Relaxed surfaces of Mn4GeSb (P4mm)

Miller indices refer to the conventional cell with roughly a = 4.0 Å, c = 6.5 Å. A slab's termination, or an adsorbate's site, needn't be the most stable one. Unless it was free, the lattice is the bulk crystal's, which may come from another functional.

A (001) slab (2 Ge, 8 Mn and 2 Sb atoms, net moment 0.9 μB), relaxed in RPBE with the first 6 atoms held:
12
Lattice="3.8601 0 0 0 3.8601 0 0 0 24.7164" pbc="T T F"
Mn 0 0 6.021
Ge 1.93 1.93 6.064
Mn 1.93 0 7.73
Mn 0 1.93 7.73
Sb 0 0 9.634
Mn 1.93 1.93 9.916
Mn 0 0 12.3
Ge 1.93 1.93 12.471
Mn 1.93 0 14.184
Mn 0 1.93 14.184
Mn 1.93 1.93 15.992
Sb 0 0 16.313

A (001) slab with C added as an adsorbate (1 C, 8 Ge, 32 Mn and 8 Sb atoms, net moment 1.2 μB), relaxed in RPBE with the first 24 atoms held:
49
Lattice="7.7202 0 0 0 7.7202 0 0 0 24.7164" pbc="T T F"
Sb 0 0 5.903
Sb 3.86 0 5.903
Sb 0 3.86 5.903
Sb 3.86 3.86 5.903
Mn 1.93 1.93 6.224
Mn 5.79 1.93 6.224
Mn 1.93 5.79 6.224
Mn 5.79 5.79 6.224
Mn 1.93 0 8.033
Mn 5.79 0 8.033
Mn 0 1.93 8.033
Mn 3.86 1.93 8.033
Mn 1.93 3.86 8.033
Mn 5.79 3.86 8.033
Mn 0 5.79 8.033
Mn 3.86 5.79 8.033
Ge 1.93 1.93 9.746
Ge 5.79 1.93 9.746
Ge 1.93 5.79 9.746
Ge 5.79 5.79 9.746
Mn 0 0 9.916
Mn 3.86 0 9.916
Mn 0 3.86 9.916
Mn 3.86 3.86 9.916
Mn 1.93 1.94 12.324
Mn 5.79 1.916 12.322
Mn 1.93 5.78 12.324
Mn 5.79 5.805 12.322
Sb 0.03 0 12.595
Sb 3.831 0 12.595
Sb 3.865 3.86 12.579
Sb 7.715 3.86 12.579
Mn 1.93 0 14.531
Mn 5.79 0 14.454
Mn 0.013 1.931 14.506
Mn 3.847 1.931 14.506
Mn 1.93 3.86 14.485
Mn 5.79 3.86 14.482
Mn 0.013 5.789 14.506
Mn 3.847 5.789 14.506
Ge 5.79 1.92 16.167
Ge 5.79 5.801 16.167
Mn 3.908 0 16.259
Mn 7.673 0 16.259
Mn 3.893 3.86 16.261
Mn 7.688 3.86 16.261
Ge 1.93 2.041 16.414
Ge 1.93 5.679 16.414
C 1.93 0 16.55

A (001) slab with O added as an adsorbate (8 Ge, 32 Mn, 1 O and 8 Sb atoms, net moment 2 μB), relaxed in RPBE with the first 24 atoms held:
49
Lattice="7.7202 0 0 0 7.7202 0 0 0 24.7164" pbc="T T F"
Sb 0 0 5.903
Sb 3.86 0 5.903
Sb 0 3.86 5.903
Sb 3.86 3.86 5.903
Mn 1.93 1.93 6.224
Mn 5.79 1.93 6.224
Mn 1.93 5.79 6.224
Mn 5.79 5.79 6.224
Mn 1.93 0 8.033
Mn 5.79 0 8.033
Mn 0 1.93 8.033
Mn 3.86 1.93 8.033
Mn 1.93 3.86 8.033
Mn 5.79 3.86 8.033
Mn 0 5.79 8.033
Mn 3.86 5.79 8.033
Ge 1.93 1.93 9.746
Ge 5.79 1.93 9.746
Ge 1.93 5.79 9.746
Ge 5.79 5.79 9.746
Mn 0 0 9.916
Mn 3.86 0 9.916
Mn 0 3.86 9.916
Mn 3.86 3.86 9.916
Mn 1.927 1.933 12.313
Mn 5.792 1.924 12.318
Mn 1.936 5.788 12.318
Mn 5.785 5.796 12.316
Sb 3.843 0.017 12.587
Sb 0.005 3.855 12.575
Sb 3.862 3.852 12.588
Sb 0.009 7.719 12.588
Mn 1.929 0.008 14.525
Mn 5.765 0 14.497
Mn 0.011 1.924 14.499
Mn 3.852 1.931 14.525
Mn 1.936 3.849 14.499
Mn 5.798 3.871 14.478
Mn 3.86 5.816 14.497
Mn 7.709 5.782 14.478
Ge 5.806 1.951 16.143
Ge 1.909 5.774 16.143
Mn 0.02 3.84 16.247
Mn 3.914 3.924 16.228
Ge 5.79 5.791 16.153
Mn 7.657 7.667 16.228
Ge 1.86 2 16.301
Mn 3.803 0.057 16.381
O 2.789 1.071 17.601

A (001) slab (8 Ge, 32 Mn and 8 Sb atoms, net moment 3.7 μB), relaxed in RPBE with the first 24 atoms held:
48
Lattice="7.7202 0 0 0 7.7202 0 0 0 24.7164" pbc="T T F"
Sb 0 0 5.903
Sb 3.86 0 5.903
Sb 0 3.86 5.903
Sb 3.86 3.86 5.903
Mn 1.93 1.93 6.224
Mn 5.79 1.93 6.224
Mn 1.93 5.79 6.224
Mn 5.79 5.79 6.224
Mn 1.93 0 8.033
Mn 5.79 0 8.033
Mn 0 1.93 8.033
Mn 3.86 1.93 8.033
Mn 1.93 3.86 8.033
Mn 5.79 3.86 8.033
Mn 0 5.79 8.033
Mn 3.86 5.79 8.033
Ge 1.93 1.93 9.746
Ge 5.79 1.93 9.746
Ge 1.93 5.79 9.746
Ge 5.79 5.79 9.746
Mn 0 0 9.916
Mn 3.86 0 9.916
Mn 0 3.86 9.916
Mn 3.86 3.86 9.916
Mn 1.929 1.931 12.32
Mn 5.788 1.932 12.319
Mn 1.928 5.792 12.319
Mn 5.789 5.792 12.32
Sb 3.858 0.002 12.577
Sb 7.719 0.002 12.578
Sb 3.858 3.862 12.578
Sb 7.719 3.861 12.577
Mn 1.929 0.002 14.487
Mn 5.789 0.001 14.486
Mn -0.001 1.931 14.487
Mn 3.859 1.931 14.487
Mn 1.929 3.861 14.487
Mn 5.789 3.862 14.486
Mn 3.859 5.792 14.486
Mn 7.718 5.791 14.486
Mn 3.86 0 16.197
Mn 7.718 0.001 16.197
Ge 1.928 1.932 16.155
Ge 5.79 1.932 16.152
Mn 3.859 3.862 16.197
Mn 7.718 3.862 16.196
Ge 1.928 5.791 16.152
Ge 5.789 5.791 16.153
